Relaxed structures from a DFT study of the aqueous equilibrium [Fe(H2O)6]³⁺ + CN⁻ ⇌ [Fe(CN)(H2O)5]²⁺ + H2O; ligand, in any protonation state: cyanide

They can include metastable forms and fragments. Learned potentials proposed many of the starting structures.

A dissolved species (1 C, 1 Fe, 10 H, 1 N and 5 O atoms, charge +2, sextet), relaxed in B3LYP-D4 in a continuum of water:
18
pbc="F F F"
Fe -0.141 -0.273 -0.012
C 2.892 -1.505 0.345
N 1.837 -1.064 0.225
O 0.262 0.196 -2.003
O -1.889 0.887 -0.14
O -0.891 -1.895 -0.362
O -0.427 -0.336 2.046
O 0.804 1.613 0.417
H 0.298 1.134 -2.26
H 0.259 2.402 0.254
H -1.81 -1.991 -0.663
H -2.607 0.618 0.459
H -1.172 -0.862 2.383
H 3.89 -1.922 0.458
H -0.265 -0.261 -2.681
H 1.675 1.805 0.03
H -2.285 0.946 -1.027
H -0.43 0.507 2.532

A dissolved species (1 C, 1 Fe, 12 H, 1 N and 6 O atoms, charge +2, sextet), relaxed in B3LYP-D4 in a continuum of water:
21
pbc="F F F"
Fe 0.01 -0.127 0.258
C -0.223 -2.503 -2.173
N -0.125 -1.681 -1.374
O 1.497 0.996 1.54
O 1.991 -0.991 0.019
O 0.428 1.239 -1.291
O -2.112 -0.044 -0.546
O -0.476 -1.255 1.605
O -1.053 1.616 1.092
H -0.319 -3.279 -2.926
H 1.512 1.954 1.376
H 1.307 0.898 2.488
H 2.325 -1.217 -0.865
H 2.64 -0.388 0.421
H 0.286 2.18 -1.092
H 1.303 1.176 -1.71
H -2.171 0.178 -1.49
H -2.592 -0.883 -0.446
H -1.28 -1.098 2.128
H -0.947 1.753 2.048
H -2.003 1.476 0.936

A dissolved species (1 C, 1 Fe, 10 H, 1 N and 5 O atoms, charge +2, sextet), relaxed in B3LYP-D4 in a continuum of water:
18
pbc="F F F"
Fe -0.242 0.019 0.176
C -1.662 1.472 -2.416
N -1.154 0.958 -1.522
O -0.95 -1.835 -0.449
O 1.367 -0.4 -1.191
O 0.969 -0.995 1.563
O 0.826 1.757 0.6
O -1.64 0.395 1.281
H -2.143 1.958 -3.262
H -0.312 -2.488 -0.786
H -1.552 -2.308 0.151
H 1.639 0.291 -1.819
H 2.186 -0.727 -0.782
H 0.579 -1.798 1.95
H 1.29 -0.46 2.31
H 0.619 2.213 1.433
H 1.796 1.728 0.527
H -1.615 0.22 2.237

A dissolved species (1 C, 1 Fe, 10 H, 1 N and 5 O atoms, charge +2, sextet), relaxed in B3LYP-D4 in a continuum of water:
18
pbc="F F F"
Fe 0.128 -0.341 0.125
C -1.281 0.649 2.932
N -0.797 0.316 1.944
O -1.645 -1.263 -0.451
O -0.796 1.425 -0.697
O 0.868 -1.819 0.89
O 0.862 -0.671 -1.813
O 1.763 0.905 0.482
H -1.739 0.963 3.868
H -1.616 -2.217 -0.638
H -2.18 -0.851 -1.151
H -0.821 2.231 -0.153
H -0.467 1.705 -1.569
H 1.465 -2.411 0.403
H 1.539 -0.047 -2.13
H 0.199 -0.737 -2.523
H 1.884 1.68 -0.094
H 2.635 0.483 0.575

A dissolved species (1 C, 1 Fe, 10 H, 1 N and 5 O atoms, charge +2, sextet), relaxed in B3LYP-D4 in a continuum of water:
18
pbc="F F F"
Fe -0.067 0.115 -0.052
C -0.151 1.557 -1.557
N -0.199 2.366 -2.397
O -0.031 -1.327 1.452
O 0.278 1.496 1.423
O 1.968 -0.19 -0.212
O -2.095 0.214 0.331
O -0.394 -1.416 -1.382
H 0.71 -1.957 1.485
H -0.843 -1.826 1.646
H 0.707 1.191 2.243
H 0.674 2.356 1.193
H 2.549 0.564 -0.008
H 2.294 -0.583 -1.042
H -2.422 1.033 0.744
H -2.692 0.019 -0.414
H -0.108 -2.312 -1.128
H -0.177 -1.301 -2.324

A dissolved species (1 C, 1 Fe, 12 H, 1 N and 6 O atoms, charge +2, sextet), relaxed in B3LYP-D4 in a continuum of water:
21
pbc="F F F"
Fe -0.065 0.076 -0.016
C -1.897 0.784 -0.703
N -2.924 1.183 -1.087
O 0.28 -1.396 -1.615
O 0.846 1.256 -1.656
O 1.742 -0.669 0.646
O -0.997 -1.796 0.546
O 0.669 1.927 0.758
O -0.706 0.286 2.113
H 1.164 -1.329 -2.015
H -0.347 -1.308 -2.356
H 0.568 0.988 -2.549
H 1.818 1.209 -1.661
H 1.815 -1.617 0.856
H 2.225 -0.183 1.336
H -1.867 -1.748 0.978
H -1.091 -2.407 -0.205
H 0.233 2.186 1.588
H 0.624 2.683 0.149
H -1.671 0.336 2.229
H -0.418 -0.462 2.665

A dissolved species (1 C, 1 Fe, 10 H, 1 N and 5 O atoms, charge +2, sextet), relaxed in B3LYP-D4 in a continuum of water:
18
pbc="F F F"
Fe -0.041 -0.121 -0.049
C 0.196 -1.684 -1.409
N 0.331 -2.559 -2.169
O 1.161 -1.034 1.343
O -1.268 0.917 -1.33
O -0.293 1.416 1.301
O -1.699 -0.964 0.847
O 1.589 0.944 -0.746
H 1.527 1.297 -1.652
H 1.571 -0.474 2.027
H 0.268 2.206 1.373
H -2.489 -1.075 0.288
H -1.215 0.762 -2.29
H -1.005 1.472 1.959
H -1.561 -1.811 1.308
H 2.46 0.515 -0.671
H -1.359 1.878 -1.196
H 1.827 -1.687 1.065

A dissolved species (1 C, 1 Fe, 10 H, 1 N and 5 O atoms, charge +2, sextet), relaxed in B3LYP-D4 in a continuum of water:
18
pbc="F F F"
Fe -0.126 -0.114 0.128
C -0.664 -1.805 1.226
N -0.962 -2.751 1.841
O 1.551 0.172 1.282
O 0.992 -1.166 -1.256
O -1.186 1.178 1.331
O 0.434 1.569 -0.971
O -1.758 -0.257 -1.102
H 2.276 0.708 0.913
H 1.957 -0.58 1.75
H 0.512 -1.807 -1.812
H 1.787 -1.621 -0.926
H -1.868 1.736 0.918
H -0.688 1.742 1.95
H 1.213 1.512 -1.55
H 0.459 2.438 -0.535
H -1.713 0.156 -1.983
H -2.217 -1.109 -1.204

A dissolved species (1 C, 1 Fe, 10 H, 1 N and 5 O atoms, charge +2, sextet), relaxed in B3LYP-D4 in a continuum of water:
18
pbc="F F F"
Fe -0.128 -0.256 -0.095
C 2.867 -1.577 0.267
N 1.83 -1.097 0.143
O 0.291 0.175 -2.086
O -1.847 0.943 -0.262
O -0.917 -1.866 -0.412
O -0.415 -0.283 1.968
O 0.857 1.624 0.264
H 0.419 1.105 -2.341
H 0.265 2.381 0.41
H -1.881 -1.974 -0.481
H -2.305 0.899 -1.12
H -1.128 -0.848 2.313
H 3.847 -2.034 0.384
H -0.278 -0.23 -2.763
H 1.531 1.673 0.963
H -2.528 0.795 0.417
H -0.481 0.57 2.432

A dissolved species (1 C, 1 Fe, 10 H, 1 N and 5 O atoms, charge +2, sextet), relaxed in B3LYP-D4 in a continuum of water:
18
pbc="F F F"
Fe -0.259 0.036 0.084
C -2.228 0.308 0.723
N -3.329 0.461 1.08
O -0.782 -1.126 -1.535
O 1.689 -0.224 -0.557
O 0.554 1.148 1.617
O -0.078 -1.681 1.202
O -0.346 1.735 -1.066
H -0.597 -1.782 2.02
H -1.201 2.047 -1.411
H 0.956 2.005 1.39
H 1.964 -0.764 -1.316
H -0.582 -0.789 -2.426
H 0.311 1.841 -1.777
H -0.529 -2.066 -1.52
H 1.156 0.705 2.241
H 2.479 0.151 -0.135
H 0.821 -2.006 1.388

A dissolved species (1 C, 1 Fe, 10 H, 1 N and 5 O atoms, charge +2, sextet), relaxed in B3LYP-D4 in a continuum of water:
18
pbc="F F F"
Fe 0.265 -0.106 -0.114
C -0.133 2.231 -2.401
N -0.008 1.417 -1.598
O -1.739 0.419 0.481
O 0.119 -1.505 1.449
O 1.95 -0.522 -0.663
O -0.713 -1.476 -1.337
O 0.843 1.329 1.281
H -0.251 3.001 -3.16
H -1.972 1.361 0.541
H -2.039 0.018 1.315
H 0.688 -1.334 2.219
H 0.275 -2.432 1.197
H 2.523 -1.14 -0.18
H -1.606 -1.767 -1.086
H -0.22 -2.269 -1.609
H 0.264 1.49 2.047
H 1.754 1.285 1.619

A dissolved species with 12 outer waters (1 C, 1 Fe, 34 H, 1 N and 17 O atoms, charge +2, sextet), relaxed in B3LYP-D4 in a continuum of water:
54
pbc="F F F"
Fe -0.19 -0.016 1.191
C -0.875 1.232 4.214
N -0.647 0.809 3.169
O -2.002 -0.874 1.034
O -1.041 1.767 0.554
O 0.551 -1.549 1.917
O 0.335 -0.373 -0.829
O 1.654 1.043 1.273
H -1.09 1.632 5.201
H -2.026 -1.851 0.762
H -2.743 -0.42 0.548
H -0.754 2.668 0.878
H -1.402 1.841 -0.364
H 1.515 -1.649 1.945
H 0.838 0.404 -1.189
H -0.378 -0.581 -1.499
H 1.753 1.552 0.427
H 2.421 0.405 1.261
O -0.297 4.116 1.553
H 0.486 3.891 2.115
H 0.035 4.736 0.887
O -3.987 0.177 -0.429
H -4.755 0.596 -0.012
H -3.537 0.875 -0.962
O -3.615 -2.152 -1.857
H -4.327 -2.458 -2.438
H -3.969 -1.372 -1.37
O -2.229 1.696 -1.872
H -1.919 0.912 -2.385
H -2.357 2.418 -2.505
O 2.205 -2.384 -0.727
H 2.632 -2.484 -1.591
H 1.533 -1.67 -0.846
O -2.164 -3.337 0.218
H -2.654 -3.134 -0.608
H -1.284 -3.697 -0.054
O 4.466 0.96 -1.212
H 4.794 0.411 -1.94
H 4.316 0.335 -0.466
O 0.308 -4.391 -0.337
H 0.331 -4.978 -1.108
H 1.018 -3.725 -0.498
O 1.894 1.769 -1.31
H 2.854 1.543 -1.428
H 1.726 2.589 -1.797
O 3.656 -0.697 0.874
H 3.234 -1.431 0.36
H 4.219 -1.113 1.544
O -1.458 -0.777 -2.739
H -2.234 -1.36 -2.54
H -1.09 -1.078 -3.584
O 1.776 3.174 3.079
H 1.851 2.368 2.521
H 2.623 3.633 2.975

A dissolved species with 12 outer waters (1 C, 1 Fe, 34 H, 1 N and 17 O atoms, charge +2, sextet), relaxed in B3LYP-D4 in a continuum of water:
54
pbc="F F F"
Fe -0.406 0.62 0.525
C -0.82 -1.283 1.425
N -0.997 -2.317 1.937
O 1.444 0.751 1.417
O 0.515 -0.279 -1.061
O -1.283 1.554 2.118
O -0.123 2.486 -0.275
O -2.186 0.556 -0.509
H 2.162 1.071 0.804
H 1.809 -0.095 1.803
H -0.035 -0.766 -1.733
H 1.37 -0.779 -0.905
H -2.077 2.136 1.91
H -1.496 1.017 2.931
H 0.564 2.568 -1.004
H -0.927 2.992 -0.564
H -2.101 0.916 -1.44
H -2.578 -0.35 -0.614
O -1.102 -1.429 -2.856
H -1.834 -1.794 -2.309
H -0.808 -2.143 -3.442
O 3.388 1.235 -0.397
H 3.414 0.263 -0.576
H 4.285 1.492 -0.135
O -2.368 3.774 -1.036
H -2.753 3.326 -1.807
H -2.31 4.711 -1.283
O 2.627 -1.523 2.207
H 3.436 -1.389 2.724
H 2.143 -2.271 2.646
O -1.84 0.073 4.272
H -1.639 -0.841 4.01
H -1.242 0.254 5.015
O 3.779 -3.599 -1.914
H 3.066 -4.131 -2.301
H 4.342 -3.362 -2.669
O 1.796 2.689 -2.07
H 2.469 2.159 -1.578
H 1.615 2.185 -2.878
O 2.843 -1.414 -0.546
H 2.844 -1.63 0.415
H 3.179 -2.204 -1.033
O -1.882 1.235 -3.065
H -1.556 0.327 -3.253
H -1.109 1.809 -3.19
O -3.292 3.154 1.503
H -4.144 2.691 1.46
H -3.086 3.403 0.573
O -3.08 -1.954 -0.999
H -2.892 -2.584 -0.284
H -4.011 -2.097 -1.235
O 1.17 -3.522 3.348
H 1.396 -4.402 3.009
H 0.321 -3.291 2.911
